Relaxed structures from a DFT study of MnCp2 adsorbed on α-cristobalite SiO2(101) with 4.9 single silanols per nm²

They can include metastable forms and reference structures, such as a clean host or a free molecule. Learned potentials proposed many of the starting structures, and made any amorphous part.

A slab (C10H26MnO64Si32, net moment 5 μB), relaxed in r2SCAN+rVV10 with the first 40 atoms held:
133
Lattice="12.8567 0 0 -2.0524 12.6918 0 0 0 29" pbc="T T F"
H 7.08 2.814 5
H 3.353 5.987 5
H -0.375 9.16 5
H 8.755 12.333 5
H 1.73 0.184 5.474
H 10.859 3.357 5.474
H 7.132 6.53 5.474
H 3.405 9.703 5.474
O 5.86 1.102 6.332
O 2.133 4.275 6.332
O 11.262 7.448 6.332
O 7.535 10.621 6.332
Si 6.589 2.542 6.355
Si 2.862 5.715 6.355
Si -0.866 8.888 6.355
Si 8.264 12.061 6.355
Si 2.254 0.294 6.843
O 9.267 0.518 6.773
Si 11.383 3.467 6.843
O 5.539 3.691 6.773
Si 7.656 6.64 6.843
O 1.812 6.864 6.773
Si 3.929 9.813 6.843
O 10.941 10.037 6.773
O 0 2.816 6.898
O 9.129 5.989 6.898
O 5.402 9.162 6.898
O 1.675 12.335 6.898
Si 5.232 0.017 7.345
O 2.383 1.84 7.29
Si 1.505 3.19 7.345
O 11.512 5.013 7.29
Si 10.634 6.363 7.345
O 7.785 8.186 7.29
Si 6.907 9.536 7.345
O 4.058 11.358 7.29
O 7.806 2.577 7.414
O 4.078 5.75 7.414
O 0.351 8.923 7.414
O 9.48 12.096 7.414
Si 9.105 1.722 7.838
O 10.409 2.674 7.865
Si 5.381 4.893 7.852
O 6.681 5.85 7.862
Si 1.65 8.066 7.858
O 2.954 9.019 7.863
Si 10.774 11.237 7.852
O -0.775 12.188 7.865
O 5.258 0.621 8.843
O 1.537 3.788 8.845
O 10.661 7.004 8.825
O 6.934 10.18 8.822
O 8.886 1.137 9.321
O 10.528 10.676 9.346
O 5.221 4.319 9.353
O 1.458 7.515 9.365
O 9.239 5.308 10.23
O 5.497 8.488 10.222
Si 4.589 0.372 10.289
O 0.105 2.118 10.293
Si 0.9 3.529 10.303
Si 10.009 6.732 10.269
Si 6.272 9.907 10.262
O 1.707 11.673 10.262
O 3.609 1.607 10.63
O -0.114 4.745 10.631
O 8.974 7.916 10.628
O 5.239 11.099 10.61
Si 9.406 1.335 10.834
Si 5.705 4.532 10.885
Si 1.936 7.703 10.905
Si 11.039 10.828 10.874
O 10.854 0.651 11.022
O -0.351 10.18 11.008
O 7.175 3.913 11.144
O 3.416 7.096 11.114
O 9.564 2.89 11.233
O 5.807 6.096 11.268
O 2.028 9.259 11.335
O -1.687 12.377 11.324
O 5.739 0.323 11.43
Si 12.38 1.066 11.378
O 2.051 3.527 11.437
Si 8.73 4.267 11.37
O 11.175 6.738 11.39
Si 4.961 7.467 11.369
O 7.435 9.928 11.383
Si 1.16 10.62 11.375
Si 5.064 12.233 11.748
O 8.329 0.603 11.787
Si 3.41 2.722 11.796
O 4.657 3.752 11.83
Si -0.36 5.88 11.759
O 0.905 6.881 11.845
Si 8.738 9.05 11.761
O 10.015 10.034 11.844
O 12.522 1.807 12.814
O 8.977 4.926 12.842
O 5.147 8.169 12.826
O 1.318 11.252 12.86
H 1.017 12.155 13.018
H 9.898 4.927 13.145
O 3.24 1.986 13.226
H 6.21 2.047 13.232
O -0.726 5.171 13.181
H 6.051 8.203 13.168
O 8.363 8.355 13.185
O 5.071 11.567 13.236
H 4.66 10.702 13.35
H -0.274 4.344 13.385
H 8.751 7.495 13.38
H 8.046 12.182 13.361
H 12.139 1.375 13.591
H 3.988 2.011 13.842
H 10.251 2.093 14.104
C 6.229 1.915 14.304
C 7.972 12.57 14.366
H 5.05 0.032 14.636
C 10.141 1.241 14.762
C 5.621 0.853 15.045
H 7.432 3.661 14.968
Mn 7.885 0.492 15.14
C 6.867 2.778 15.228
C 7.7 11.804 15.526
H 7.588 10.73 15.558
C 9.962 1.304 16.166
C 5.909 1.072 16.418
C 6.672 2.257 16.523
C 7.663 12.689 16.637
H 9.962 2.203 16.762
H 5.58 0.449 17.237
H 7.062 2.673 17.439
H 7.487 12.407 17.665

A slab (C10H26MnO64Si32, net moment 5 μB), relaxed in r2SCAN+rVV10 with the first 40 atoms held:
133
Lattice="12.8567 0 0 -2.0524 12.6918 0 0 0 29" pbc="T T F"
H 7.08 2.814 5
H 3.353 5.987 5
H -0.375 9.16 5
H 8.755 12.333 5
H 1.73 0.184 5.474
H 10.859 3.357 5.474
H 7.132 6.53 5.474
H 3.405 9.703 5.474
O 5.86 1.102 6.332
O 2.133 4.275 6.332
O 11.262 7.448 6.332
O 7.535 10.621 6.332
Si 6.589 2.542 6.355
Si 2.862 5.715 6.355
Si -0.866 8.888 6.355
Si 8.264 12.061 6.355
Si 2.254 0.294 6.843
O 9.267 0.518 6.773
Si 11.383 3.467 6.843
O 5.539 3.691 6.773
Si 7.656 6.64 6.843
O 1.812 6.864 6.773
Si 3.929 9.813 6.843
O 10.941 10.037 6.773
O 0 2.816 6.898
O 9.129 5.989 6.898
O 5.402 9.162 6.898
O 1.675 12.335 6.898
Si 5.232 0.017 7.345
O 2.383 1.84 7.29
Si 1.505 3.19 7.345
O 11.512 5.013 7.29
Si 10.634 6.363 7.345
O 7.785 8.186 7.29
Si 6.907 9.536 7.345
O 4.058 11.358 7.29
O 7.806 2.577 7.414
O 4.078 5.75 7.414
O 0.351 8.923 7.414
O 9.48 12.096 7.414
Si 9.107 1.722 7.841
O 10.408 2.677 7.866
Si 5.373 4.89 7.85
O 6.681 5.84 7.866
Si 1.653 8.067 7.855
O 2.956 9.021 7.863
Si 10.778 11.237 7.851
O -0.774 12.19 7.864
O 5.289 0.657 8.821
O 1.529 3.827 8.828
O 10.664 6.959 8.845
O 6.906 10.178 8.831
O 8.916 1.131 9.329
O 5.137 4.302 9.335
O 10.563 10.66 9.344
O 1.48 7.524 9.367
O 1.824 11.615 10.183
Si 4.638 0.348 10.257
O 0.159 2.127 10.268
Si 0.918 3.557 10.295
O 9.266 5.304 10.35
Si 10.064 6.711 10.32
O 5.635 8.394 10.258
Si 6.327 9.854 10.3
O 3.596 1.52 10.62
O -0.103 4.746 10.678
O 9.05 7.918 10.665
O 5.239 10.972 10.745
Si 9.453 1.304 10.841
O 7.164 3.782 10.944
Si 5.688 4.431 10.85
Si 2.005 7.695 10.892
Si -1.741 10.834 10.857
O 10.925 0.68 11.023
O -0.266 10.194 10.984
O 3.482 7.076 11.067
O 9.544 2.85 11.291
O 5.824 5.975 11.297
O 2.113 9.249 11.344
Si 1.252 10.614 11.327
O -1.6 12.391 11.262
O 5.815 0.352 11.37
Si 12.453 1.067 11.362
O 2.111 3.557 11.386
Si 8.666 4.206 11.371
O 11.243 6.729 11.423
Si 5.032 7.38 11.379
O 7.524 9.935 11.379
O 8.427 0.486 11.781
Si 3.395 2.652 11.762
O 4.696 3.613 11.834
Si -0.277 5.894 11.816
O 0.983 6.9 11.849
Si 8.826 9.068 11.781
Si 5.09 12.214 11.764
O 10.111 10.048 11.852
O 1.373 11.431 12.731
O 5.198 8.055 12.847
O 12.533 1.71 12.851
O 8.754 4.852 12.862
H 6.774 2.27 13.018
H 3.27 0.976 13.22
H 0.554 1.857 13.223
O 3.08 1.924 13.182
H 6.097 8.111 13.197
O 8.455 8.403 13.219
O -0.39 5.262 13.297
O 4.925 11.712 13.318
H 11.862 4.527 13.426
H 8.921 7.601 13.475
H 1.868 11.069 13.483
H 8.425 4.29 13.577
H 4.618 10.816 13.557
C 6.985 2.221 14.076
H 9.137 1.607 14.165
H 2.863 9.118 14.414
C 8.227 1.878 14.682
H 5.018 2.769 14.97
C 6.049 2.479 15.114
C 3.201 9.883 15.102
Mn 6.659 0.167 15.174
H 5.304 9.27 15.469
H 1.377 11.123 15.465
C 2.431 10.939 15.632
C 4.489 9.952 15.666
C 8.05 1.933 16.089
C 6.714 2.312 16.352
C 3.238 11.673 16.536
C 4.532 11.051 16.557
H 8.811 1.728 16.828
H 2.883 12.42 17.233
H 6.27 2.432 17.329
H 5.32 11.258 17.27

A slab (C10H26MnO64Si32, net moment 5 μB), relaxed in r2SCAN+rVV10 with the first 40 atoms held:
133
Lattice="12.8567 0 0 -2.0524 12.6918 0 0 0 29" pbc="T T F"
H 7.08 2.814 5
H 3.353 5.987 5
H -0.375 9.16 5
H 8.755 12.333 5
H 1.73 0.184 5.474
H 10.859 3.357 5.474
H 7.132 6.53 5.474
H 3.405 9.703 5.474
O 5.86 1.102 6.332
O 2.133 4.275 6.332
O 11.262 7.448 6.332
O 7.535 10.621 6.332
Si 6.589 2.542 6.355
Si 2.862 5.715 6.355
Si -0.866 8.888 6.355
Si 8.264 12.061 6.355
Si 2.254 0.294 6.843
O 9.267 0.518 6.773
Si 11.383 3.467 6.843
O 5.539 3.691 6.773
Si 7.656 6.64 6.843
O 1.812 6.864 6.773
Si 3.929 9.813 6.843
O 10.941 10.037 6.773
O 0 2.816 6.898
O 9.129 5.989 6.898
O 5.402 9.162 6.898
O 1.675 12.335 6.898
Si 5.232 0.017 7.345
O 2.383 1.84 7.29
Si 1.505 3.19 7.345
O 11.512 5.013 7.29
Si 10.634 6.363 7.345
O 7.785 8.186 7.29
Si 6.907 9.536 7.345
O 4.058 11.358 7.29
O 7.806 2.577 7.414
O 4.078 5.75 7.414
O 0.351 8.923 7.414
O 9.48 12.096 7.414
Si 9.109 1.72 7.849
Si 10.774 11.236 7.849
O 10.408 2.678 7.863
Si 5.38 4.894 7.853
O 6.681 5.849 7.862
Si 1.65 8.065 7.853
O 2.952 9.022 7.864
O -0.774 12.186 7.866
O 5.214 0.623 8.848
O 1.526 3.823 8.827
O 10.66 7.006 8.823
O 6.951 10.185 8.817
O 8.938 1.145 9.347
O 10.527 10.656 9.335
O 5.208 4.33 9.356
O 1.466 7.487 9.351
O 9.22 5.327 10.235
O 5.474 8.512 10.196
Si 6.269 9.922 10.245
Si 4.584 0.409 10.322
O 0.115 2.126 10.252
Si 0.872 3.559 10.273
Si 9.997 6.747 10.264
O 1.71 11.705 10.342
O -0.168 4.752 10.608
O 8.967 7.942 10.606
O 5.247 11.125 10.572
O 3.617 1.643 10.698
Si 9.429 1.355 10.876
Si 5.691 4.556 10.888
Si 1.938 7.682 10.888
Si 11.039 10.822 10.859
O -0.359 10.151 11.007
O 10.893 0.733 11.128
O 7.155 3.927 11.143
O 3.422 7.097 11.127
O 9.537 2.917 11.264
O 5.82 6.125 11.254
O 2.024 9.243 11.294
O -1.656 12.378 11.262
O 5.779 0.383 11.415
Si 12.448 1.081 11.384
O 2.027 3.603 11.397
Si 8.706 4.294 11.381
O 11.161 6.765 11.388
Si 4.966 7.49 11.354
O 7.416 9.934 11.384
Si 1.149 10.599 11.38
Si -0.383 5.887 11.744
Si 5.069 12.241 11.727
O 8.366 0.575 11.807
Si 3.37 2.8 11.817
O 4.633 3.809 11.846
O 0.901 6.869 11.828
Si 8.728 9.062 11.752
O 10.003 10.053 11.838
O 8.935 4.976 12.843
O 5.194 8.217 12.8
O 1.266 11.279 12.849
O -0.189 1.748 12.851
H 0.693 1.666 13.239
H 6.411 2.179 13.247
H 9.84 4.929 13.183
O -0.747 5.192 13.172
H 6.092 8.151 13.154
O 8.353 8.344 13.164
H 5.058 10.536 13.2
O 4.948 11.497 13.178
O 3.032 2.203 13.278
H -0.293 4.374 13.401
H 8.741 7.482 13.35
H 1.028 10.761 13.62
H 8.027 11.656 13.552
H 3.758 1.892 13.846
H 4.86 0.128 14.105
C 6.28 1.857 14.27
C 7.776 11.891 14.577
C 5.424 0.81 14.727
H 10.58 1.284 14.789
Mn 7.676 0.139 15.086
C 10.087 0.429 15.23
H 6.815 10.014 15.311
C 6.887 2.446 15.407
H 7.583 3.272 15.389
C 7.117 11.036 15.495
C 5.528 0.756 16.141
C 9.598 0.332 16.555
C 6.423 1.767 16.555
C 6.972 11.741 16.721
H 5.012 0.061 16.787
H 9.633 1.111 17.302
H 6.722 1.967 17.573
H 6.523 11.357 17.625

A slab (C10H26MnO64Si32, net moment 5 μB), relaxed in r2SCAN+rVV10 with the first 40 atoms held:
133
Lattice="12.8567 0 0 -2.0524 12.6918 0 0 0 29" pbc="T T F"
H 7.08 2.814 5
H 3.353 5.987 5
H -0.375 9.16 5
H 8.755 12.333 5
H 1.73 0.184 5.474
H 10.859 3.357 5.474
H 7.132 6.53 5.474
H 3.405 9.703 5.474
O 5.86 1.102 6.332
O 2.133 4.275 6.332
O 11.262 7.448 6.332
O 7.535 10.621 6.332
Si 6.589 2.542 6.355
Si 2.862 5.715 6.355
Si -0.866 8.888 6.355
Si 8.264 12.061 6.355
Si 2.254 0.294 6.843
O 9.267 0.518 6.773
Si 11.383 3.467 6.843
O 5.539 3.691 6.773
Si 7.656 6.64 6.843
O 1.812 6.864 6.773
Si 3.929 9.813 6.843
O 10.941 10.037 6.773
O 0 2.816 6.898
O 9.129 5.989 6.898
O 5.402 9.162 6.898
O 1.675 12.335 6.898
Si 5.232 0.017 7.345
O 2.383 1.84 7.29
Si 1.505 3.19 7.345
O 11.512 5.013 7.29
Si 10.634 6.363 7.345
O 7.785 8.186 7.29
Si 6.907 9.536 7.345
O 4.058 11.358 7.29
O 7.806 2.577 7.414
O 4.078 5.75 7.414
O 0.351 8.923 7.414
O 9.48 12.096 7.414
Si 9.109 1.721 7.848
Si 10.774 11.236 7.85
O 10.408 2.678 7.863
Si 5.38 4.894 7.853
O 6.681 5.849 7.862
Si 1.65 8.065 7.853
O 2.952 9.022 7.864
O -0.774 12.186 7.866
O 5.214 0.623 8.848
O 1.526 3.824 8.826
O 10.662 7.006 8.822
O 6.953 10.182 8.818
O 8.939 1.146 9.347
O 10.526 10.657 9.335
O 5.207 4.33 9.357
O 1.466 7.486 9.351
O 9.217 5.329 10.231
O 5.471 8.514 10.197
Si 6.269 9.921 10.246
Si 4.582 0.408 10.322
O 0.117 2.126 10.252
Si 0.871 3.56 10.273
Si 9.996 6.748 10.262
O 1.705 11.706 10.339
O -0.169 4.752 10.607
O 8.967 7.944 10.602
O 5.249 11.128 10.569
O 3.617 1.643 10.699
Si 9.429 1.359 10.876
Si 5.689 4.557 10.888
Si 1.936 7.684 10.889
Si 11.037 10.823 10.861
O -0.361 10.151 11.008
O 10.893 0.737 11.132
O 7.154 3.929 11.144
O 3.42 7.098 11.13
O 9.537 2.921 11.262
O 5.817 6.126 11.254
O 2.022 9.245 11.293
O -1.658 12.378 11.263
O 5.775 0.379 11.416
Si 12.448 1.083 11.385
O 2.029 3.607 11.395
Si 8.704 4.297 11.378
O 11.158 6.763 11.388
Si 4.964 7.49 11.356
O 7.414 9.931 11.387
Si 1.147 10.6 11.379
Si -0.385 5.888 11.744
Si 5.069 12.243 11.725
O 8.361 0.582 11.805
Si 3.368 2.8 11.817
O 4.633 3.808 11.847
O 0.897 6.871 11.828
Si 8.728 9.059 11.753
O 10 10.053 11.839
O 8.936 4.984 12.839
O 5.193 8.216 12.801
O 1.266 11.282 12.847
O -0.185 1.752 12.851
H 0.698 1.671 13.237
H 9.84 4.932 13.181
O -0.747 5.191 13.171
H 6.091 8.149 13.157
O 8.358 8.334 13.162
H 5.071 10.536 13.197
O 4.954 11.496 13.175
O 3.028 2.204 13.278
H 6.417 2.193 13.254
H 8.729 7.46 13.328
H -0.297 4.371 13.398
H 8.043 11.68 13.502
H 1.022 10.768 13.618
H 3.751 1.883 13.844
H 4.869 0.128 14.081
C 6.287 1.855 14.272
C 7.803 11.913 14.53
C 5.43 0.803 14.714
H 10.598 1.311 14.734
Mn 7.698 0.137 15.069
C 10.116 0.453 15.181
H 6.867 10.029 15.275
C 6.897 2.424 15.418
H 7.593 3.25 15.413
C 7.162 11.053 15.456
C 5.538 0.723 16.126
C 9.645 0.352 16.512
C 6.436 1.725 16.555
C 7.029 11.757 16.684
H 5.021 0.017 16.761
H 9.685 1.13 17.26
H 6.735 1.909 17.576
H 6.595 11.367 17.594

The free adsorbate (C10H10Mn, net moment 5 μB), relaxed in r2SCAN+rVV10:
21
C10H10Mn
Mn -0.124 -0.321 -0.197
C -2.385 -0.212 -0.526
C -2.2 -0.038 0.873
C -1.549 1.202 1.077
C -1.33 1.798 -0.187
C -1.844 0.93 -1.18
H -2.891 -1.039 -1.003
H -2.519 -0.725 1.644
H -1.256 1.613 2.031
H -0.841 2.744 -0.366
H -1.847 1.109 -2.245
C 2.155 0.168 -0.775
C 2.102 0.298 0.632
C 1.737 -0.954 1.179
C 1.558 -1.867 0.108
C 1.818 -1.17 -1.106
H 2.405 0.949 -1.477
H 2.288 1.203 1.191
H 1.613 -1.178 2.228
H 1.31 -2.914 0.198
H 1.801 -1.597 -2.098
